Relaxed structures from a DFT study of Mo on an outer site of N in free-standing monolayer MoSi2N4

They can include metastable forms and reference structures, such as a clean host or a free molecule. Learned potentials proposed many of the starting structures, and made any amorphous part.

A slab (Mo37N143Si72, net moment 3 μB), relaxed in r2SCAN+rVV10:
252
Lattice="17.3378 0 0 -8.6689 15.015 0 0 0 23" pbc="T T F"
N 1.445 0.834 7.431
N 4.331 0.835 7.421
N 7.221 0.835 7.41
N 10.113 0.834 7.405
N 13.006 0.835 7.41
N 15.897 0.835 7.421
N 0.001 3.333 7.421
N 2.888 3.333 7.421
N 5.777 3.336 7.409
N 8.668 3.336 7.401
N 11.559 3.336 7.401
N 14.45 3.336 7.409
N -1.444 5.837 7.41
N 1.445 5.836 7.414
N 4.333 5.837 7.41
N 7.223 5.839 7.401
N 10.114 5.839 7.399
N 13.004 5.839 7.401
N -2.889 8.342 7.404
N 0 8.34 7.409
N 2.889 8.34 7.409
N 5.779 8.342 7.404
N 8.669 8.343 7.401
N 11.559 8.343 7.401
N -4.336 10.847 7.41
N -1.446 10.845 7.409
N 1.445 10.844 7.409
N 4.335 10.845 7.409
N 7.226 10.847 7.41
N 10.114 10.847 7.409
N -5.782 13.35 7.421
N -2.893 13.349 7.414
N -0.002 13.348 7.409
N 2.891 13.348 7.409
N 5.782 13.349 7.414
N 8.671 13.35 7.421
Si 0.001 1.668 7.925
Si 2.889 1.668 7.925
Si 5.777 1.669 7.91
Si 8.668 1.669 7.9
Si 11.559 1.669 7.9
Si 14.45 1.669 7.909
Si -1.444 4.169 7.909
Si 1.445 4.169 7.916
Si 4.334 4.169 7.909
Si 7.223 4.171 7.898
Si 10.114 4.171 7.895
Si 13.004 4.171 7.898
Si -2.889 6.673 7.9
Si 0 6.672 7.906
Si 2.889 6.672 7.906
Si 5.779 6.673 7.9
Si 8.669 6.674 7.895
Si 11.559 6.674 7.895
Si -4.335 9.177 7.9
Si -1.445 9.176 7.903
Si 1.445 9.175 7.904
Si 4.334 9.176 7.903
Si 7.224 9.177 7.9
Si 10.114 9.177 7.898
Si -5.781 11.68 7.909
Si -2.891 11.68 7.906
Si -0.001 11.679 7.904
Si 2.89 11.679 7.904
Si 5.78 11.68 7.906
Si 8.67 11.68 7.909
Si -7.224 14.182 7.925
Si -4.337 14.182 7.916
Si -1.447 14.182 7.906
Si 1.445 14.181 7.903
Si 4.336 14.182 7.906
Si 7.226 14.182 7.916
N 5.775 1.67 9.644
N 8.668 1.668 9.634
N 11.559 1.668 9.634
N 14.452 1.67 9.644
N -1.444 4.167 9.644
N 4.333 4.166 9.644
N 7.224 4.171 9.632
N 10.114 4.171 9.629
N 13.003 4.171 9.632
N -2.889 6.674 9.634
N 0 6.672 9.64
N 2.889 6.672 9.64
N 5.779 6.674 9.634
N 8.669 6.674 9.629
N 11.558 6.674 9.629
N -4.334 9.177 9.634
N -1.445 9.176 9.637
N 1.445 9.176 9.639
N 4.334 9.176 9.637
N 7.224 9.177 9.634
N 10.114 9.176 9.632
N -5.783 11.682 9.644
N -2.891 11.68 9.64
N -0.001 11.679 9.639
N 2.89 11.679 9.639
N 5.78 11.68 9.64
N 8.672 11.682 9.644
N -1.447 14.182 9.64
N 1.445 14.181 9.637
N 4.336 14.182 9.64
N 0.002 1.667 9.661
N 2.887 1.667 9.662
N 1.445 4.166 9.65
N -7.224 14.184 9.661
N -4.339 14.184 9.651
N 7.228 14.183 9.65
Mo 0.001 0.001 10.907
Mo 2.889 0.001 10.907
Mo 5.78 0.001 10.888
Mo 8.669 0.001 10.881
Mo 11.558 0.001 10.881
Mo 14.447 0.001 10.888
Mo -1.444 2.502 10.899
Mo 1.445 2.502 10.907
Mo 4.333 2.502 10.899
Mo 7.226 2.505 10.879
Mo 10.114 2.504 10.875
Mo 13.001 2.505 10.879
Mo -0.002 5.006 10.888
Mo 2.891 5.006 10.888
Mo 5.782 5.006 10.879
Mo 8.67 5.006 10.874
Mo 11.557 5.006 10.874
Mo 14.445 5.006 10.879
Mo -4.336 7.507 10.875
Mo -1.446 7.508 10.881
Mo 1.445 7.508 10.884
Mo 4.335 7.508 10.881
Mo 7.225 7.507 10.875
Mo 10.114 7.506 10.874
Mo -2.89 10.01 10.881
Mo 0 10.01 10.882
Mo 2.89 10.01 10.882
Mo 5.779 10.01 10.881
Mo 8.669 10.007 10.879
Mo 11.558 10.008 10.879
Mo -7.224 12.514 10.899
Mo -4.335 12.511 10.888
Mo -1.445 12.513 10.884
Mo 1.445 12.513 10.882
Mo 4.334 12.513 10.884
Mo 7.224 12.511 10.888
N 5.791 1.673 12.128
N 8.672 1.672 12.122
N 11.555 1.672 12.122
N 14.436 1.673 12.128
N -1.455 4.179 12.128
N 1.445 4.177 12.135
N 4.344 4.179 12.128
N 7.229 4.174 12.121
N 10.114 4.173 12.118
N 12.998 4.174 12.121
N -2.894 6.675 12.122
N -0.002 6.676 12.129
N 2.891 6.676 12.129
N 5.783 6.675 12.122
N 8.67 6.673 12.118
N 11.557 6.673 12.118
N -4.335 9.172 12.122
N -1.446 9.176 12.126
N 1.445 9.177 12.127
N 4.335 9.176 12.126
N 7.225 9.171 12.122
N 10.114 9.17 12.121
N -5.777 11.666 12.128
N -2.889 11.676 12.129
N 0 11.678 12.127
N 2.889 11.678 12.127
N 5.778 11.676 12.129
N 8.667 11.666 12.128
N -4.329 14.178 12.135
N -1.442 14.182 12.129
N 1.445 14.182 12.126
N 4.331 14.182 12.129
N 7.219 14.178 12.134
N 0.009 1.663 12.164
N 2.88 1.663 12.165
N -7.224 14.192 12.164
Si -0.015 1.677 13.91
Si 2.903 1.677 13.912
Si 5.807 1.673 13.86
Si 8.677 1.67 13.855
Si 11.55 1.67 13.855
Si 14.42 1.673 13.86
Si -1.463 4.193 13.86
Si 1.445 4.185 13.868
Si 4.352 4.193 13.86
Si 7.232 4.175 13.855
Si 10.114 4.173 13.852
Si 12.996 4.176 13.855
Si -2.896 6.68 13.855
Si -0.003 6.68 13.863
Si 2.892 6.68 13.863
Si 5.785 6.68 13.855
Si 8.671 6.672 13.852
Si 11.556 6.673 13.852
Si -4.332 9.168 13.855
Si -1.444 9.177 13.86
Si 1.445 9.178 13.861
Si 4.334 9.177 13.86
Si 7.221 9.168 13.855
Si 10.114 9.167 13.855
Si -5.769 11.652 13.86
Si -2.886 11.673 13.863
Si 0.001 11.678 13.862
Si 2.888 11.678 13.861
Si 5.775 11.674 13.863
Si 8.659 11.652 13.86
Si -7.224 14.164 13.91
Si -4.323 14.174 13.868
Si -1.439 14.18 13.863
Si 1.445 14.18 13.86
Si 4.328 14.18 13.863
Si 7.212 14.174 13.868
N 4.394 0.828 14.363
N 7.245 0.835 14.359
N 10.114 0.834 14.356
N 12.982 0.835 14.359
N 15.833 0.828 14.363
N 5.792 3.344 14.356
N 8.673 3.339 14.352
N 11.554 3.339 14.352
N 14.435 3.344 14.357
N -0.024 3.392 14.363
N 2.913 3.392 14.363
N 7.228 5.842 14.352
N 10.114 5.839 14.35
N 12.999 5.842 14.352
N -1.456 5.858 14.359
N 1.445 5.855 14.362
N 4.345 5.858 14.359
N -2.889 8.342 14.356
N 0 8.347 14.359
N 2.89 8.347 14.359
N 5.778 8.342 14.355
N 8.668 8.337 14.352
N 11.559 8.337 14.352
N -4.324 10.826 14.359
N -1.441 10.842 14.359
N 1.445 10.845 14.359
N 4.33 10.842 14.359
N 7.213 10.826 14.359
N 10.114 10.83 14.356
N -5.744 13.299 14.363
N -2.876 13.339 14.363
N 0.004 13.345 14.359
N 2.885 13.345 14.359
N 5.766 13.339 14.363
N 8.634 13.299 14.363
Mo 1.442 0.833 15.601

A slab (Mo37N143Si72, net moment 3 μB), relaxed in HSE06:
252
Lattice="17.2989 0 0 -8.6494 14.9813 0 0 0 23" pbc="T T F"
N 1.441 0.832 7.44
N 4.321 0.833 7.431
N 7.205 0.833 7.42
N 10.091 0.832 7.415
N 12.977 0.833 7.42
N 15.861 0.833 7.431
N 0.001 3.326 7.431
N 2.882 3.326 7.431
N 5.764 3.328 7.42
N 8.649 3.329 7.412
N 11.533 3.329 7.412
N 14.418 3.328 7.42
N -1.441 5.823 7.42
N 1.441 5.822 7.424
N 4.323 5.823 7.42
N 7.207 5.826 7.411
N 10.091 5.826 7.409
N 12.975 5.826 7.412
N -2.883 8.323 7.414
N 0 8.321 7.419
N 2.883 8.322 7.419
N 5.766 8.323 7.414
N 8.649 8.324 7.411
N 11.533 8.324 7.411
N -4.327 10.822 7.42
N -1.443 10.821 7.419
N 1.441 10.82 7.419
N 4.326 10.821 7.419
N 7.209 10.822 7.42
N 10.091 10.822 7.419
N -5.769 13.32 7.431
N -2.887 13.319 7.424
N -0.001 13.317 7.419
N 2.884 13.317 7.419
N 5.769 13.319 7.424
N 8.652 13.32 7.431
Si 0.001 1.664 7.936
Si 2.882 1.664 7.936
Si 5.764 1.665 7.921
Si 8.649 1.665 7.911
Si 11.533 1.665 7.911
Si 14.418 1.665 7.921
Si -1.441 4.16 7.921
Si 1.441 4.159 7.927
Si 4.324 4.16 7.921
Si 7.207 4.161 7.91
Si 10.091 4.161 7.907
Si 12.975 4.161 7.91
Si -2.883 6.658 7.911
Si 0 6.657 7.917
Si 2.883 6.657 7.917
Si 5.766 6.658 7.911
Si 8.649 6.658 7.906
Si 11.533 6.658 7.907
Si -4.325 9.156 7.911
Si -1.442 9.155 7.914
Si 1.441 9.155 7.915
Si 4.325 9.155 7.914
Si 7.208 9.156 7.911
Si 10.091 9.156 7.909
Si -5.768 11.654 7.92
Si -2.885 11.653 7.917
Si -0.001 11.653 7.915
Si 2.884 11.653 7.916
Si 5.767 11.653 7.917
Si 8.651 11.654 7.92
Si -1.443 14.15 7.917
Si 1.441 14.149 7.914
Si 4.326 14.15 7.918
Si -7.208 14.15 7.936
Si -4.327 14.15 7.927
Si 7.21 14.15 7.927
N 8.649 1.664 9.645
N 11.533 1.664 9.645
N 7.208 4.162 9.644
N 10.091 4.161 9.641
N 12.974 4.161 9.644
N -2.883 6.658 9.645
N 5.766 6.658 9.645
N 8.649 6.658 9.64
N 11.532 6.658 9.641
N -4.325 9.156 9.645
N -1.441 9.155 9.648
N 1.441 9.155 9.65
N 4.324 9.155 9.648
N 7.207 9.156 9.645
N 10.091 9.155 9.643
N -0.001 11.653 9.65
N 2.884 11.653 9.65
N 1.442 14.149 9.648
N 0.002 1.663 9.673
N 2.881 1.664 9.672
N 5.762 1.666 9.655
N 14.42 1.666 9.656
N -1.441 4.157 9.656
N 1.441 4.157 9.662
N 4.324 4.157 9.655
N 0 6.657 9.652
N 2.883 6.657 9.651
N -5.77 11.655 9.655
N -2.884 11.653 9.651
N 5.767 11.653 9.651
N 8.653 11.655 9.655
N -1.443 14.15 9.651
N 4.326 14.15 9.652
N -7.208 14.152 9.672
N -4.329 14.152 9.661
N 7.212 14.152 9.661
Mo 0.001 0.001 10.904
Mo 2.882 0.001 10.904
Mo 5.767 0.001 10.885
Mo 8.65 0.001 10.879
Mo 11.532 0.001 10.879
Mo 14.415 0.001 10.886
Mo -1.441 2.496 10.897
Mo 1.442 2.496 10.905
Mo 4.324 2.496 10.897
Mo 7.21 2.499 10.877
Mo 10.091 2.498 10.874
Mo 12.972 2.499 10.877
Mo -0.002 4.994 10.886
Mo 2.884 4.994 10.886
Mo 5.769 4.994 10.877
Mo 8.65 4.994 10.872
Mo 11.531 4.994 10.872
Mo 14.413 4.995 10.877
Mo -4.326 7.49 10.873
Mo -1.442 7.491 10.879
Mo 1.441 7.49 10.882
Mo 4.325 7.491 10.879
Mo 7.209 7.49 10.873
Mo 10.091 7.489 10.872
Mo -2.884 9.987 10.879
Mo 0 9.988 10.88
Mo 2.883 9.988 10.88
Mo 5.766 9.987 10.879
Mo 8.65 9.985 10.876
Mo 11.532 9.985 10.876
Mo -7.208 12.485 10.896
Mo -4.325 12.483 10.885
Mo -1.442 12.485 10.882
Mo 1.441 12.485 10.88
Mo 4.325 12.485 10.882
Mo 7.208 12.483 10.885
N 0.01 1.659 12.149
N 2.873 1.659 12.149
N 5.778 1.669 12.112
N 8.653 1.667 12.106
N 11.529 1.667 12.107
N 14.404 1.669 12.114
N -1.451 4.169 12.113
N 1.441 4.167 12.12
N 4.334 4.169 12.113
N 7.212 4.164 12.106
N 10.091 4.163 12.103
N 12.969 4.164 12.106
N -2.888 6.66 12.106
N -0.002 6.66 12.113
N 2.885 6.661 12.113
N 5.77 6.66 12.106
N 8.651 6.658 12.103
N 11.531 6.658 12.103
N 10.091 9.15 12.105
N -4.326 9.151 12.106
N -1.443 9.155 12.11
N 1.441 9.156 12.111
N 4.325 9.155 12.11
N 7.209 9.151 12.106
N -5.764 11.64 12.112
N -2.883 11.65 12.113
N 5.765 11.65 12.113
N 8.647 11.64 12.112
N 0 11.652 12.111
N 2.883 11.652 12.112
N -4.32 14.146 12.119
N -1.439 14.15 12.113
N 1.441 14.15 12.111
N 4.322 14.15 12.114
N 7.203 14.146 12.119
N -7.208 14.161 12.148
Si 5.793 1.669 13.844
Si 8.658 1.666 13.84
Si 11.524 1.666 13.84
Si 14.388 1.669 13.845
Si -1.459 4.183 13.845
Si 4.342 4.182 13.845
Si 7.215 4.166 13.84
Si 10.091 4.164 13.837
Si 12.967 4.166 13.84
Si -2.889 6.665 13.84
Si -0.002 6.664 13.848
Si 2.885 6.664 13.848
Si 5.772 6.665 13.84
Si 8.651 6.657 13.836
Si 11.531 6.657 13.836
Si -4.322 9.147 13.839
Si 7.205 9.147 13.839
Si 10.091 9.147 13.839
Si -1.441 9.156 13.844
Si 1.441 9.157 13.846
Si 4.324 9.156 13.844
Si -5.757 11.626 13.844
Si -2.88 11.647 13.847
Si 5.763 11.648 13.847
Si 8.64 11.627 13.844
Si 0.001 11.651 13.846
Si 2.882 11.651 13.846
Si -1.436 14.148 13.847
Si 1.441 14.148 13.844
Si 4.319 14.148 13.848
Si -0.013 1.672 13.895
Si 2.895 1.671 13.895
Si 1.441 4.173 13.854
Si -7.207 14.135 13.892
Si -4.315 14.143 13.852
Si 7.197 14.144 13.853
N 4.382 0.827 14.35
N 7.228 0.833 14.344
N 10.091 0.832 14.342
N 12.953 0.833 14.345
N 5.779 3.336 14.342
N 8.654 3.331 14.338
N 11.528 3.331 14.338
N 14.403 3.336 14.343
N 2.907 3.381 14.35
N -1.452 5.844 14.345
N 1.442 5.84 14.348
N 4.335 5.843 14.344
N 7.212 5.829 14.337
N 10.091 5.826 14.336
N 12.97 5.829 14.338
N -2.883 8.323 14.341
N 0 8.327 14.344
N 2.883 8.327 14.344
N 5.766 8.323 14.341
N 8.649 8.318 14.337
N 11.533 8.318 14.337
N -4.315 10.802 14.344
N -1.438 10.818 14.344
N 1.441 10.82 14.344
N 4.321 10.818 14.344
N 7.198 10.802 14.344
N 10.091 10.806 14.341
N -5.733 13.27 14.35
N -2.871 13.309 14.348
N 0.004 13.315 14.345
N 2.879 13.315 14.345
N 5.754 13.31 14.348
N 15.799 0.828 14.351
N -0.024 3.381 14.351
N 8.617 13.271 14.35
Mo 1.44 0.83 15.591

A slab (Mo37N143Si72, charge -1, net moment 4 μB), relaxed in r2SCAN+rVV10:
252
Lattice="17.3378 0 0 -8.6689 15.015 0 0 0 23" pbc="T T F"
N 7.22 0.835 7.342
N 10.114 0.834 7.335
N 13.007 0.835 7.342
N 5.776 3.335 7.342
N 8.668 3.336 7.331
N 11.559 3.336 7.331
N 14.451 3.335 7.342
N -1.443 5.836 7.342
N 1.445 5.834 7.348
N 4.333 5.836 7.342
N 7.222 5.839 7.331
N 10.114 5.839 7.328
N 13.005 5.839 7.331
N -2.889 8.342 7.335
N 0 8.34 7.341
N 2.889 8.34 7.341
N 5.778 8.342 7.335
N 8.668 8.343 7.331
N 11.559 8.343 7.331
N -4.336 10.848 7.342
N -1.446 10.846 7.341
N 1.445 10.844 7.341
N 4.336 10.846 7.341
N 7.226 10.848 7.342
N 10.114 10.848 7.342
N -2.894 13.35 7.348
N -0.002 13.348 7.341
N 2.891 13.348 7.341
N 5.784 13.349 7.348
N 1.445 0.835 7.368
N 4.329 0.835 7.358
N 15.898 0.835 7.358
N 0.002 3.332 7.358
N 2.888 3.332 7.358
N -5.782 13.351 7.358
N 8.672 13.351 7.358
Si 8.668 1.668 7.838
Si 11.56 1.668 7.838
Si 7.223 4.17 7.836
Si 10.114 4.171 7.832
Si 13.005 4.17 7.836
Si -2.889 6.673 7.838
Si 0.001 6.671 7.847
Si 2.889 6.671 7.847
Si 5.778 6.673 7.838
Si 8.668 6.674 7.832
Si 11.559 6.674 7.832
Si -4.335 9.177 7.838
Si -1.445 9.176 7.842
Si 1.445 9.175 7.844
Si 4.334 9.176 7.842
Si 7.224 9.177 7.838
Si 10.114 9.178 7.836
Si -2.892 11.68 7.847
Si -0.001 11.679 7.844
Si 2.89 11.679 7.844
Si 5.781 11.68 7.847
Si -1.447 14.182 7.847
Si 1.445 14.181 7.842
Si 4.337 14.182 7.847
Si 0.002 1.668 7.874
Si 2.888 1.668 7.874
Si 5.776 1.669 7.852
Si 14.451 1.669 7.852
Si -1.443 4.168 7.852
Si 1.445 4.167 7.862
Si 4.333 4.168 7.852
Si -5.781 11.682 7.852
Si 8.67 11.681 7.852
Si -7.224 14.183 7.874
Si -4.338 14.183 7.862
Si 7.227 14.183 7.862
N 0.004 1.666 9.605
N 2.886 1.666 9.605
N 5.774 1.669 9.582
N 8.668 1.667 9.568
N 11.559 1.667 9.568
N 14.454 1.669 9.582
N -1.443 4.166 9.582
N 1.445 4.165 9.592
N 4.332 4.166 9.582
N 7.224 4.171 9.566
N 10.114 4.171 9.562
N 13.003 4.171 9.566
N -2.889 6.674 9.568
N 0.001 6.672 9.577
N 2.889 6.672 9.577
N 5.778 6.674 9.568
N 8.669 6.674 9.562
N 11.559 6.674 9.562
N -4.334 9.177 9.568
N -1.444 9.177 9.573
N 1.445 9.176 9.575
N 4.334 9.177 9.573
N 7.223 9.177 9.568
N 10.114 9.176 9.566
N -5.783 11.683 9.582
N -2.891 11.68 9.577
N -0.001 11.679 9.575
N 2.89 11.679 9.575
N 5.78 11.68 9.577
N 8.672 11.683 9.582
N -7.224 14.186 9.605
N -4.34 14.184 9.592
N -1.447 14.181 9.577
N 1.445 14.18 9.573
N 4.336 14.181 9.577
N 7.229 14.184 9.592
Mo 5.779 0.002 10.827
Mo 8.669 0.001 10.817
Mo 11.558 0.001 10.817
Mo 14.448 0.002 10.827
Mo -1.442 2.501 10.839
Mo 4.331 2.501 10.84
Mo 7.226 2.505 10.814
Mo 10.114 2.504 10.809
Mo 13.002 2.505 10.814
Mo -0.001 5.005 10.827
Mo 2.891 5.005 10.827
Mo 5.782 5.006 10.814
Mo 8.67 5.006 10.807
Mo 11.557 5.006 10.807
Mo 14.445 5.006 10.814
Mo -4.335 7.507 10.809
Mo -1.445 7.508 10.817
Mo 1.445 7.507 10.822
Mo 4.335 7.508 10.817
Mo 7.225 7.507 10.809
Mo 10.114 7.507 10.807
Mo -2.89 10.01 10.817
Mo 0 10.01 10.819
Mo 2.89 10.01 10.819
Mo 5.779 10.01 10.817
Mo 8.67 10.008 10.814
Mo 11.558 10.008 10.814
Mo -7.224 12.517 10.839
Mo -4.336 12.512 10.827
Mo -1.445 12.513 10.822
Mo 1.445 12.513 10.819
Mo 4.335 12.513 10.822
Mo 7.225 12.512 10.827
Mo 0.003 0.002 10.856
Mo 2.886 0.003 10.856
Mo 1.445 2.499 10.856
N 0.009 1.663 12.117
N 2.881 1.664 12.118
N 5.794 1.674 12.064
N 8.673 1.672 12.056
N 11.554 1.672 12.056
N 14.434 1.674 12.064
N -1.457 4.181 12.064
N 1.445 4.18 12.075
N 4.347 4.181 12.064
N 7.23 4.175 12.055
N 10.114 4.173 12.052
N 12.997 4.174 12.055
N -2.895 6.676 12.056
N -0.003 6.677 12.066
N 2.892 6.677 12.066
N 5.784 6.676 12.056
N 8.67 6.673 12.052
N 11.557 6.673 12.052
N -4.335 9.171 12.056
N -1.446 9.176 12.062
N 1.445 9.177 12.064
N 4.335 9.176 12.062
N 7.225 9.17 12.056
N 10.114 9.169 12.055
N -5.777 11.663 12.064
N -2.888 11.675 12.066
N 0.001 11.678 12.064
N 2.889 11.678 12.064
N 5.778 11.675 12.066
N 8.666 11.663 12.064
N -7.224 14.191 12.116
N -4.327 14.177 12.076
N -1.441 14.182 12.066
N 1.445 14.182 12.062
N 4.33 14.182 12.066
N 7.216 14.176 12.075
Si 5.798 1.671 13.799
Si 8.675 1.67 13.79
Si 11.552 1.67 13.79
Si 14.429 1.671 13.799
Si -1.457 4.187 13.799
Si 1.445 4.176 13.816
Si 4.346 4.187 13.799
Si 7.229 4.174 13.79
Si 10.114 4.173 13.785
Si 12.998 4.174 13.79
Si -2.894 6.679 13.79
Si -0.002 6.676 13.802
Si 2.891 6.676 13.802
Si 5.784 6.679 13.79
Si 8.67 6.673 13.785
Si 11.557 6.673 13.785
Si -4.332 9.17 13.79
Si -1.445 9.176 13.796
Si 1.445 9.177 13.799
Si 4.334 9.177 13.796
Si 7.222 9.17 13.79
Si 10.114 9.17 13.789
Si -5.772 11.661 13.799
Si -2.888 11.676 13.802
Si 0 11.678 13.799
Si 2.889 11.678 13.799
Si 5.778 11.676 13.802
Si 8.661 11.661 13.799
Si -4.33 14.179 13.816
Si -1.442 14.181 13.802
Si 1.445 14.181 13.796
Si 4.331 14.181 13.802
Si 7.22 14.179 13.815
Si 0.027 1.653 13.894
Si 2.862 1.653 13.896
Si -7.224 14.212 13.893
N 4.398 0.827 14.298
N 7.246 0.836 14.295
N 10.114 0.835 14.292
N 12.981 0.836 14.295
N 15.83 0.828 14.298
N 5.793 3.345 14.292
N 8.674 3.34 14.287
N 11.553 3.34 14.287
N 14.434 3.345 14.291
N -0.026 3.396 14.298
N 2.915 3.396 14.298
N 7.229 5.843 14.287
N 10.114 5.839 14.285
N 12.998 5.842 14.287
N -1.457 5.858 14.295
N 1.445 5.857 14.301
N 4.347 5.858 14.295
N -2.89 8.342 14.292
N -0.001 8.347 14.297
N 2.89 8.347 14.297
N 5.779 8.342 14.292
N 8.669 8.336 14.287
N 11.559 8.336 14.287
N -4.325 10.825 14.295
N -1.441 10.841 14.297
N 1.445 10.845 14.298
N 4.33 10.842 14.297
N 7.214 10.825 14.294
N 10.114 10.828 14.291
N -5.742 13.295 14.298
N -2.874 13.338 14.301
N 0.004 13.345 14.297
N 2.885 13.345 14.297
N 5.764 13.338 14.301
N 8.631 13.296 14.298
Mo 1.442 0.832 15.672
